Relaxed structures: amorphous P0.7La0.3O2.2 on GaN

The learned potential PET-MAD made the insulator by melting and quenching. DFT then relaxed each cell, the stacks only partly.

A periodic stack with two interfaces, and hydrogen caps where the channel is cut (Ga120H18La10N120O84P24), relaxed in r2SCAN:
376
Lattice="9.5674 5.5237 0 -9.5674 5.5237 0 0 0 47.0082" pbc="T T T"
Ga -1.638 2.748 0.004
Ga 4.803 2.779 0.013
Ga 3.194 5.544 0.042
Ga 6.389 5.496 0.033
Ga -6.412 5.552 0.032
Ga -3.222 5.551 0.006
Ga -0.018 5.515 0.059
Ga -1.576 8.305 0.075
Ga 1.62 8.262 0.183
N 0.01 1.827 0.516
N 3.178 1.887 0.628
N -4.811 4.591 0.593
N -1.642 4.599 0.63
N -7.972 4.609 0.684
N 1.592 4.624 0.665
N 4.753 4.593 0.662
N -0.003 7.334 0.707
N 6.39 7.338 0.697
N -3.168 7.383 0.653
N 3.235 7.384 0.68
N -1.548 10.122 0.703
Ga 0.004 1.836 2.545
Ga 3.186 1.856 2.579
Ga -7.977 4.612 2.615
Ga -4.791 4.596 2.572
Ga -1.605 4.602 2.588
Ga 1.598 4.605 2.598
Ga 4.779 4.6 2.596
Ga -3.186 7.37 2.602
Ga -0.006 7.357 2.63
Ga 3.204 7.367 2.617
Ga 6.379 7.359 2.609
Ga -1.586 10.13 2.613
N 0 0 3.237
N -4.784 2.762 3.237
N -1.595 2.762 3.237
N 1.595 2.762 3.237
N 4.784 2.762 3.237
N -6.378 5.524 3.237
N -3.189 5.524 3.237
N 0 5.524 3.237
N 3.189 5.524 3.237
N 6.378 5.524 3.237
N -1.595 8.286 3.237
N 1.595 8.286 3.237
Ga 0 0 5.194
Ga -4.784 2.762 5.194
Ga -1.595 2.762 5.194
Ga 1.595 2.762 5.194
Ga 4.784 2.762 5.194
Ga -6.378 5.524 5.194
Ga -3.189 5.524 5.194
Ga 0 5.524 5.194
Ga 3.189 5.524 5.194
Ga 6.378 5.524 5.194
Ga -1.595 8.286 5.194
Ga 1.595 8.286 5.194
N -3.189 1.841 5.835
N 0 1.841 5.835
N 3.189 1.841 5.835
N -7.973 4.603 5.835
N -4.784 4.603 5.835
N -1.595 4.603 5.835
N 1.595 4.603 5.835
N 4.784 4.603 5.835
N 7.973 4.603 5.835
N -3.189 7.365 5.835
N 0 7.365 5.835
N 3.189 7.365 5.835
Ga -3.189 1.841 7.792
Ga 0 1.841 7.792
Ga 3.189 1.841 7.792
Ga -7.973 4.603 7.792
Ga -4.784 4.603 7.792
Ga -1.595 4.603 7.792
Ga 1.595 4.603 7.792
Ga 4.784 4.603 7.792
Ga 7.973 4.603 7.792
Ga -3.189 7.365 7.792
Ga 0 7.365 7.792
Ga 3.189 7.365 7.792
N 0 0 8.432
N -4.784 2.762 8.432
N -1.595 2.762 8.432
N 1.595 2.762 8.432
N 4.784 2.762 8.432
N -6.378 5.524 8.432
N -3.189 5.524 8.432
N 0 5.524 8.432
N 3.189 5.524 8.432
N 6.378 5.524 8.432
N -1.595 8.286 8.432
N 1.595 8.286 8.432
Ga 0 0 10.389
Ga -4.784 2.762 10.389
Ga -1.595 2.762 10.389
Ga 1.595 2.762 10.389
Ga 4.784 2.762 10.389
Ga -6.378 5.524 10.389
Ga -3.189 5.524 10.389
Ga 0 5.524 10.389
Ga 3.189 5.524 10.389
Ga 6.378 5.524 10.389
Ga -1.595 8.286 10.389
Ga 1.595 8.286 10.389
N -3.189 1.841 11.029
N 0 1.841 11.029
N 3.189 1.841 11.029
N -7.973 4.603 11.029
N -4.784 4.603 11.029
N -1.595 4.603 11.029
N 1.595 4.603 11.029
N 4.784 4.603 11.029
N 7.973 4.603 11.029
N -3.189 7.365 11.029
N 0 7.365 11.029
N 3.189 7.365 11.029
H -3.189 1.841 12.049
H 0 1.841 12.049
H 3.189 1.841 12.049
H -7.973 4.603 12.049
H -1.595 4.603 12.049
H 4.784 4.603 12.049
H -3.189 7.365 12.049
H 0 7.365 12.049
H 3.189 7.365 12.049
H -3.189 1.841 16.009
H 0 1.841 16.009
H 3.189 1.841 16.009
H -7.973 4.603 16.009
H -1.595 4.603 16.009
H 4.784 4.603 16.009
H -3.189 7.365 16.009
H 0 7.365 16.009
H 3.189 7.365 16.009
N -3.189 1.841 17.029
N 0 1.841 17.029
N 3.189 1.841 17.029
N -7.973 4.603 17.029
N -4.784 4.603 17.029
N -1.595 4.603 17.029
N 1.595 4.603 17.029
N 4.784 4.603 17.029
N 7.973 4.603 17.029
N -3.189 7.365 17.029
N 0 7.365 17.029
N 3.189 7.365 17.029
Ga 0 0 17.669
Ga -4.784 2.762 17.669
Ga -1.595 2.762 17.669
Ga 1.595 2.762 17.669
Ga 4.784 2.762 17.669
Ga -6.378 5.524 17.669
Ga -3.189 5.524 17.669
Ga 0 5.524 17.669
Ga 3.189 5.524 17.669
Ga 6.378 5.524 17.669
Ga -1.595 8.286 17.669
Ga 1.595 8.286 17.669
N 0 0 19.626
N -4.784 2.762 19.626
N -1.595 2.762 19.626
N 1.595 2.762 19.626
N 4.784 2.762 19.626
N -6.378 5.524 19.626
N -3.189 5.524 19.626
N 0 5.524 19.626
N 3.189 5.524 19.626
N 6.378 5.524 19.626
N -1.595 8.286 19.626
N 1.595 8.286 19.626
Ga -3.189 1.841 20.266
Ga 0 1.841 20.266
Ga 3.189 1.841 20.266
Ga -7.973 4.603 20.266
Ga -4.784 4.603 20.266
Ga -1.595 4.603 20.266
Ga 1.595 4.603 20.266
Ga 4.784 4.603 20.266
Ga 7.973 4.603 20.266
Ga -3.189 7.365 20.266
Ga 0 7.365 20.266
Ga 3.189 7.365 20.266
N -3.189 1.841 22.223
N 0 1.841 22.223
N 3.189 1.841 22.223
N -7.973 4.603 22.223
N -4.784 4.603 22.223
N -1.595 4.603 22.223
N 1.595 4.603 22.223
N 4.784 4.603 22.223
N 7.973 4.603 22.223
N -3.189 7.365 22.223
N 0 7.365 22.223
N 3.189 7.365 22.223
Ga 0 0 22.863
Ga -4.784 2.762 22.863
Ga -1.595 2.762 22.863
Ga 1.595 2.762 22.863
Ga 4.784 2.762 22.863
Ga -6.378 5.524 22.863
Ga -3.189 5.524 22.863
Ga 0 5.524 22.863
Ga 3.189 5.524 22.863
Ga 6.378 5.524 22.863
Ga -1.595 8.286 22.863
Ga 1.595 8.286 22.863
N 0 0 24.82
N -4.784 2.762 24.82
N -1.595 2.762 24.82
N 1.595 2.762 24.82
N 4.784 2.762 24.82
N -6.378 5.524 24.82
N -3.189 5.524 24.82
N 0 5.524 24.82
N 3.189 5.524 24.82
N 6.378 5.524 24.82
N -1.595 8.286 24.82
N 1.595 8.286 24.82
Ga -0.002 1.843 25.414
Ga -7.972 4.605 25.446
Ga 4.784 4.6 25.431
Ga -0.011 7.363 25.421
Ga -3.198 1.847 25.485
Ga -4.781 4.604 25.47
Ga -1.597 4.604 25.472
Ga 1.594 4.6 25.462
Ga -6.376 7.362 25.489
Ga -3.179 7.377 25.479
Ga 3.202 7.369 25.461
Ga -1.597 10.111 25.488
N -0.01 1.836 27.307
N 4.777 4.598 27.341
N -0.013 7.339 27.317
N -4.778 4.615 27.402
N -1.598 4.594 27.426
N 1.605 4.581 27.42
N -3.16 7.416 27.42
N 3.222 7.377 27.419
N 1.59 10.117 27.388
N -6.373 7.349 27.49
N 6.348 7.374 27.47
N -1.597 10.088 27.473
Ga 1.575 8.259 27.925
Ga 0.003 0.005 27.968
Ga -1.586 2.75 28.002
Ga 1.556 2.737 28.035
Ga 4.807 2.778 28.026
Ga 0.002 5.515 28.006
Ga 3.194 5.526 27.981
Ga 6.365 5.509 28.018
Ga -4.793 2.817 28.127
Ga -6.378 5.481 28.062
Ga -3.185 5.553 28.077
Ga -1.531 8.224 28.144
O 1.427 7.954 29.71
O -0.014 0.314 29.779
O -1.364 2.502 29.823
O 1.177 2.527 29.838
O 3.491 5.396 29.824
O 6.036 5.364 29.841
O 0.174 5.749 29.816
O -3.276 5.896 29.803
O 4.809 3.169 29.905
O -6.526 5.132 29.888
O -4.899 3.169 29.997
O -1.074 7.926 29.999
P -0.105 1.776 30.343
P 4.768 4.672 30.388
P 0.271 7.188 30.417
P -5.722 4.165 30.851
La -3.476 6.939 31.633
O 2.811 8.964 31.716
O -0.084 1.623 31.824
O -5.029 5.129 31.819
O 4.641 4.773 31.869
O 0.629 7.083 31.867
La -7.824 5.723 32.404
La 3.124 6.56 32.547
O -2.36 8.793 32.502
O 2.309 2.619 32.592
O 0.09 4.006 32.716
O -1.766 5.692 32.74
O -0.24 10.154 32.724
O 4.967 8.058 33.09
O -2.233 3.272 33.231
P -1.536 9.725 33.298
P 1.485 3.52 33.446
P -1.235 4.477 33.361
O 7.125 5.468 33.645
O 2.083 4.83 33.839
P -3.591 3.01 34.061
O 4.631 5.709 34.324
O 0.841 2.699 34.623
O -7.596 5.98 34.694
O -1.14 9.144 34.727
P 6.031 5.792 34.773
O -1.017 4.555 34.91
O -3.122 1.816 35.017
O -3.881 4.157 34.971
O -2.944 7.345 35.031
O -0.425 6.923 35.426
P 1.345 1.489 35.618
P -1.724 7.938 35.585
O 6.414 5.077 36.021
P -0.493 5.497 36.101
O 0.064 1 36.262
O 2.308 2.16 36.558
O 0.81 5.029 36.6
O -1.641 8.419 37.016
O -1.648 5.529 37.087
O 4.706 7.517 37.276
La -3.79 4.079 37.423
La 7.913 5.761 37.691
O -1.885 2.671 38.165
La 2.231 3.695 38.325
O -5.155 5.701 38.353
O 3.098 5.993 38.589
P 4.334 6.841 38.59
O 5.595 5.793 38.804
O 0.547 8.218 38.859
O -7.183 4.417 38.99
La -1.62 7.144 39.071
O 4.447 3.535 39.16
O -0.004 10.685 39.225
O 0.058 3.934 39.291
O -2.627 9.353 39.278
O 2.448 1.434 39.426
P -1.386 3.463 39.431
P -6.232 5.752 39.436
P 0.952 9.543 39.421
O -2.349 4.681 39.538
P 5.565 4.397 39.677
O 4.47 7.869 39.708
O -1.522 2.491 40.609
O -5.695 5.312 40.775
O 5.489 4.815 41.106
O 1.06 9.361 41.053
O -0.969 7.863 41.25
La -5.214 3.293 41.917
P -0.26 9.01 41.876
O -1.07 10.256 42.132
La -0.51 1.612 42.466
O 3.377 6.932 42.947
O 1.718 1.024 43.063
O -0.204 3.74 43.23
O -3.355 3.744 43.311
O -3.14 7.41 43.299
O 0.335 8.575 43.262
La 6.188 4.336 43.363
O 3.882 4.498 43.44
O 6.736 6.893 43.358
O -6.699 4.324 43.451
O 1.561 5.345 43.483
O -5.346 6.388 43.453
P 3.089 5.718 43.782
P -6.793 5.777 43.81
P -3.119 2.59 44.266
P 0.618 4.38 44.304
P -4.104 6.884 44.304
P 0.141 8.929 44.785
O 1.422 3.342 45.122
O 0.047 10.439 45.076
O -1.853 2.73 45.173
O -0.174 5.301 45.24
O -3.622 5.747 45.211
O 5.2 7.985 45.18
O -4.623 8.056 45.186
O -1.167 8.267 45.232
O -6.93 6.003 45.331
O 3.114 6.002 45.292
O 6.488 5.076 45.353
O 1.386 8.296 45.367
Ga 1.598 2.817 46.931
Ga 4.831 8.241 46.987
Ga 0.008 10.994 46.967

A periodic stack with two interfaces, and hydrogen caps where the channel is cut (Ga120H18La10N120O84P24), relaxed in r2SCAN:
376
Lattice="9.5674 5.5237 0 -9.5674 5.5237 0 0 0 46.72" pbc="T T T"
Ga -0.021 0.034 0.024
Ga -1.569 2.763 0.027
Ga -6.373 5.516 0.015
Ga -0.044 5.565 -0.003
Ga 1.553 8.261 0.009
Ga 1.595 2.768 0.094
Ga -3.24 5.504 0.079
Ga -1.603 8.297 0.069
Ga 4.754 8.301 0.052
N -1.611 4.606 0.627
N 1.561 4.633 0.6
N 7.938 4.638 0.599
N -6.369 7.363 0.626
N -3.218 7.37 0.607
N 3.162 7.355 0.618
N 6.378 7.361 0.568
N 1.573 10.125 0.589
N -0.004 1.851 0.731
N -4.814 4.6 0.746
N 4.766 4.608 0.703
N -0.023 7.368 0.729
Ga -0.002 1.842 2.635
Ga -4.79 4.603 2.64
Ga -1.593 4.604 2.592
Ga 1.591 4.615 2.578
Ga 4.784 4.604 2.605
Ga 7.963 4.614 2.574
Ga -6.369 7.364 2.587
Ga -3.198 7.369 2.581
Ga -0.001 7.364 2.629
Ga 3.183 7.36 2.581
Ga 6.38 7.359 2.563
Ga 1.593 10.126 2.574
N 0 0 3.237
N -4.784 2.762 3.237
N -1.595 2.762 3.237
N 1.595 2.762 3.237
N 4.784 2.762 3.237
N -6.378 5.524 3.237
N -3.189 5.524 3.237
N 0 5.524 3.237
N 3.189 5.524 3.237
N 6.378 5.524 3.237
N -1.595 8.286 3.237
N 1.595 8.286 3.237
Ga 0 0 5.194
Ga -4.784 2.762 5.194
Ga -1.595 2.762 5.194
Ga 1.595 2.762 5.194
Ga 4.784 2.762 5.194
Ga -6.378 5.524 5.194
Ga -3.189 5.524 5.194
Ga 0 5.524 5.194
Ga 3.189 5.524 5.194
Ga 6.378 5.524 5.194
Ga -1.595 8.286 5.194
Ga 1.595 8.286 5.194
N -3.189 1.841 5.834
N 0 1.841 5.834
N 3.189 1.841 5.834
N -7.973 4.603 5.834
N -4.784 4.603 5.834
N -1.595 4.603 5.834
N 1.595 4.603 5.834
N 4.784 4.603 5.834
N 7.973 4.603 5.834
N -3.189 7.365 5.834
N 0 7.365 5.834
N 3.189 7.365 5.834
Ga -3.189 1.841 7.791
Ga 0 1.841 7.791
Ga 3.189 1.841 7.791
Ga -7.973 4.603 7.791
Ga -4.784 4.603 7.791
Ga -1.595 4.603 7.791
Ga 1.595 4.603 7.791
Ga 4.784 4.603 7.791
Ga 7.973 4.603 7.791
Ga -3.189 7.365 7.791
Ga 0 7.365 7.791
Ga 3.189 7.365 7.791
N 0 0 8.432
N -4.784 2.762 8.432
N -1.595 2.762 8.432
N 1.595 2.762 8.432
N 4.784 2.762 8.432
N -6.378 5.524 8.432
N -3.189 5.524 8.432
N 0 5.524 8.432
N 3.189 5.524 8.432
N 6.378 5.524 8.432
N -1.595 8.286 8.432
N 1.595 8.286 8.432
Ga 0 0 10.389
Ga -4.784 2.762 10.389
Ga -1.595 2.762 10.389
Ga 1.595 2.762 10.389
Ga 4.784 2.762 10.389
Ga -6.378 5.524 10.389
Ga -3.189 5.524 10.389
Ga 0 5.524 10.389
Ga 3.189 5.524 10.389
Ga 6.378 5.524 10.389
Ga -1.595 8.286 10.389
Ga 1.595 8.286 10.389
N -3.189 1.841 11.029
N 0 1.841 11.029
N 3.189 1.841 11.029
N -7.973 4.603 11.029
N -4.784 4.603 11.029
N -1.595 4.603 11.029
N 1.595 4.603 11.029
N 4.784 4.603 11.029
N 7.973 4.603 11.029
N -3.189 7.365 11.029
N 0 7.365 11.029
N 3.189 7.365 11.029
H -3.189 1.841 12.049
H 0 1.841 12.049
H 3.189 1.841 12.049
H -7.973 4.603 12.049
H -1.595 4.603 12.049
H 4.784 4.603 12.049
H -3.189 7.365 12.049
H 0 7.365 12.049
H 3.189 7.365 12.049
H -3.189 1.841 16.009
H 0 1.841 16.009
H 3.189 1.841 16.009
H -7.973 4.603 16.009
H -1.595 4.603 16.009
H 4.784 4.603 16.009
H -3.189 7.365 16.009
H 0 7.365 16.009
H 3.189 7.365 16.009
N -3.189 1.841 17.029
N 0 1.841 17.029
N 3.189 1.841 17.029
N -7.973 4.603 17.029
N -4.784 4.603 17.029
N -1.595 4.603 17.029
N 1.595 4.603 17.029
N 4.784 4.603 17.029
N 7.973 4.603 17.029
N -3.189 7.365 17.029
N 0 7.365 17.029
N 3.189 7.365 17.029
Ga 0 0 17.669
Ga -4.784 2.762 17.669
Ga -1.595 2.762 17.669
Ga 1.595 2.762 17.669
Ga 4.784 2.762 17.669
Ga -6.378 5.524 17.669
Ga -3.189 5.524 17.669
Ga 0 5.524 17.669
Ga 3.189 5.524 17.669
Ga 6.378 5.524 17.669
Ga -1.595 8.286 17.669
Ga 1.595 8.286 17.669
N 0 0 19.626
N -4.784 2.762 19.626
N -1.595 2.762 19.626
N 1.595 2.762 19.626
N 4.784 2.762 19.626
N -6.378 5.524 19.626
N -3.189 5.524 19.626
N 0 5.524 19.626
N 3.189 5.524 19.626
N 6.378 5.524 19.626
N -1.595 8.286 19.626
N 1.595 8.286 19.626
Ga -3.189 1.841 20.266
Ga 0 1.841 20.266
Ga 3.189 1.841 20.266
Ga -7.973 4.603 20.266
Ga -4.784 4.603 20.266
Ga -1.595 4.603 20.266
Ga 1.595 4.603 20.266
Ga 4.784 4.603 20.266
Ga 7.973 4.603 20.266
Ga -3.189 7.365 20.266
Ga 0 7.365 20.266
Ga 3.189 7.365 20.266
N -3.189 1.841 22.223
N 0 1.841 22.223
N 3.189 1.841 22.223
N -7.973 4.603 22.223
N -4.784 4.603 22.223
N -1.595 4.603 22.223
N 1.595 4.603 22.223
N 4.784 4.603 22.223
N 7.973 4.603 22.223
N -3.189 7.365 22.223
N 0 7.365 22.223
N 3.189 7.365 22.223
Ga 0 0 22.863
Ga -4.784 2.762 22.863
Ga -1.595 2.762 22.863
Ga 1.595 2.762 22.863
Ga 4.784 2.762 22.863
Ga -6.378 5.524 22.863
Ga -3.189 5.524 22.863
Ga 0 5.524 22.863
Ga 3.189 5.524 22.863
Ga 6.378 5.524 22.863
Ga -1.595 8.286 22.863
Ga 1.595 8.286 22.863
N 0 0 24.82
N -4.784 2.762 24.82
N -1.595 2.762 24.82
N 1.595 2.762 24.82
N 4.784 2.762 24.82
N -6.378 5.524 24.82
N -3.189 5.524 24.82
N 0 5.524 24.82
N 3.189 5.524 24.82
N 6.378 5.524 24.82
N -1.595 8.286 24.82
N 1.595 8.286 24.82
Ga -7.968 4.603 25.409
Ga 4.781 4.601 25.438
Ga -6.371 7.36 25.443
Ga 0.006 7.362 25.433
Ga -3.167 1.838 25.52
Ga -0.013 1.848 25.466
Ga -4.779 4.62 25.461
Ga -1.603 4.603 25.513
Ga 1.582 4.607 25.459
Ga 7.96 4.602 25.463
Ga -3.184 7.336 25.483
Ga 3.213 7.379 25.488
N 1.593 10.118 27.316
N -0.002 1.832 27.415
N 1.569 4.601 27.411
N 4.756 4.582 27.367
N 7.936 4.594 27.439
N -4.807 4.666 27.373
N -3.155 7.276 27.414
N -6.348 7.353 27.393
N 0.048 7.368 27.352
N -3.098 1.802 27.516
N -1.576 4.595 27.471
N 3.289 7.401 27.484
Ga -0.004 11.03 27.924
Ga 1.622 2.739 27.97
Ga -6.401 5.516 27.976
Ga 3.185 5.519 27.988
Ga -4.727 8.246 27.953
Ga -1.58 8.254 27.962
Ga 1.627 8.275 27.962
Ga -4.631 2.866 28.123
Ga 6.319 5.478 28.091
Ga 0.001 5.552 28.074
Ga -1.509 2.817 28.243
Ga -3.182 5.372 28.287
O -3.682 3.697 29.501
O 1.81 2.418 29.772
O 2.784 5.578 29.767
O -1.427 8.196 29.801
O -4.435 8.306 29.768
O 1.566 8.609 29.811
O 0.297 10.831 29.761
O -0.544 3.253 29.932
O -6.702 5.228 29.866
O 5.814 5.221 29.903
O -0.151 6.033 29.873
O -2.638 5.99 30.089
P 1.534 10.076 30.231
P -1.348 6.801 30.465
P 5.4 3.962 30.701
P 0.726 2.895 30.757
P 2.717 5.139 31.224
O 1.408 4.215 31.393
O 3.986 4.164 31.415
La -3.841 4.432 31.761
O -3.161 9.188 31.772
O 1.309 10.083 31.801
O 0.443 1.961 31.879
O -1.256 6.971 31.965
O 2.745 6.178 32.234
O -3.411 2.107 32.266
O -4.744 6.799 32.437
O -6.004 3.619 32.501
P 2.189 9.399 32.983
O 1.254 8.081 33.128
O 7.826 6.034 33.313
La -1.424 8.946 33.29
P 6.474 6.761 33.444
O 5.41 5.477 33.488
O 2.741 2.087 33.725
P -5.379 7.295 33.689
O -3.024 4.98 33.955
O -7.632 4.764 34.141
La 0.542 1.269 34.211
O 4.959 3.148 34.191
O 1.141 5.712 34.323
O 0.058 3.5 34.37
P 1.224 7.274 34.552
P 5.261 4.57 34.763
O -5.039 6.263 34.831
O 6.222 7.423 34.783
O -0.138 7.691 35.053
P -3.643 5.498 35.22
O 2.535 7.592 35.17
O 6.731 4.317 35.271
P 0.603 4.544 35.285
O -0.516 10.495 35.495
O 4.412 5.173 35.804
O 1.944 4.065 35.99
O -2.899 6.549 36.012
O -4.178 4.427 36.177
O -0.371 5.043 36.293
P 7.877 4.891 36.457
La 4.528 7.638 36.466
O 3.219 1.997 36.783
O 7.436 6.216 37.018
O 0.739 2.212 37.084
P 2.102 2.934 37.182
O -6.698 4.151 37.384
O -1.687 9.255 37.392
O 1.178 7.82 37.484
La -1.01 6.948 37.607
La -5.144 5.907 38.086
P 1.806 8.961 38.232
La -1.141 2.571 38.529
O -3.865 2.987 38.473
O 2.408 3.627 38.476
O 4.605 6.29 38.856
O -0.283 4.777 39.005
O -2.975 6.535 39.007
O 0.856 9.849 39.008
O 2.707 8.195 39.335
P 5.466 7.379 39.508
O 6.791 6.87 39.965
O -0.082 6.998 39.991
O -4.798 7.792 40.005
O -5.686 4.779 40.077
P 0.28 5.516 40.255
P -3.302 7.41 40.275
O -2.444 8.67 40.326
La 3.811 4.444 40.35
O -0.155 1.986 40.493
O 1.79 5.379 40.46
P 3.362 8.979 40.57
O 4.631 7.979 40.762
La -0.207 9.15 41.116
O -0.403 4.948 41.486
O -3.117 6.561 41.519
O 2.366 8.963 41.67
P -0.87 1.644 41.796
O 8.5 5.683 41.967
O -1.976 2.59 42.193
O 4.565 4.558 42.773
La -2.186 4.893 42.804
O 0.311 1.998 42.925
O -4.637 4.508 42.923
O -0.242 7.49 42.894
P 4.664 4.581 44.27
P -4.866 4.516 44.388
P -0.139 7.445 44.382
P 0.149 1.936 44.454
O 5.929 5.338 44.824
O -0.015 0.479 44.925
O -1.083 2.78 44.913
O 4.73 3.128 44.868
O -6.06 5.348 44.913
O 3.408 5.289 44.89
O -0.324 5.948 44.882
O 1.205 7.99 44.927
O 1.437 2.569 44.986
O -4.941 3.081 44.969
O -3.523 5.183 44.989
O -1.321 8.261 44.979
Ga 6.31 5.505 46.634
Ga 4.765 2.802 46.682
Ga 3.194 5.512 46.699
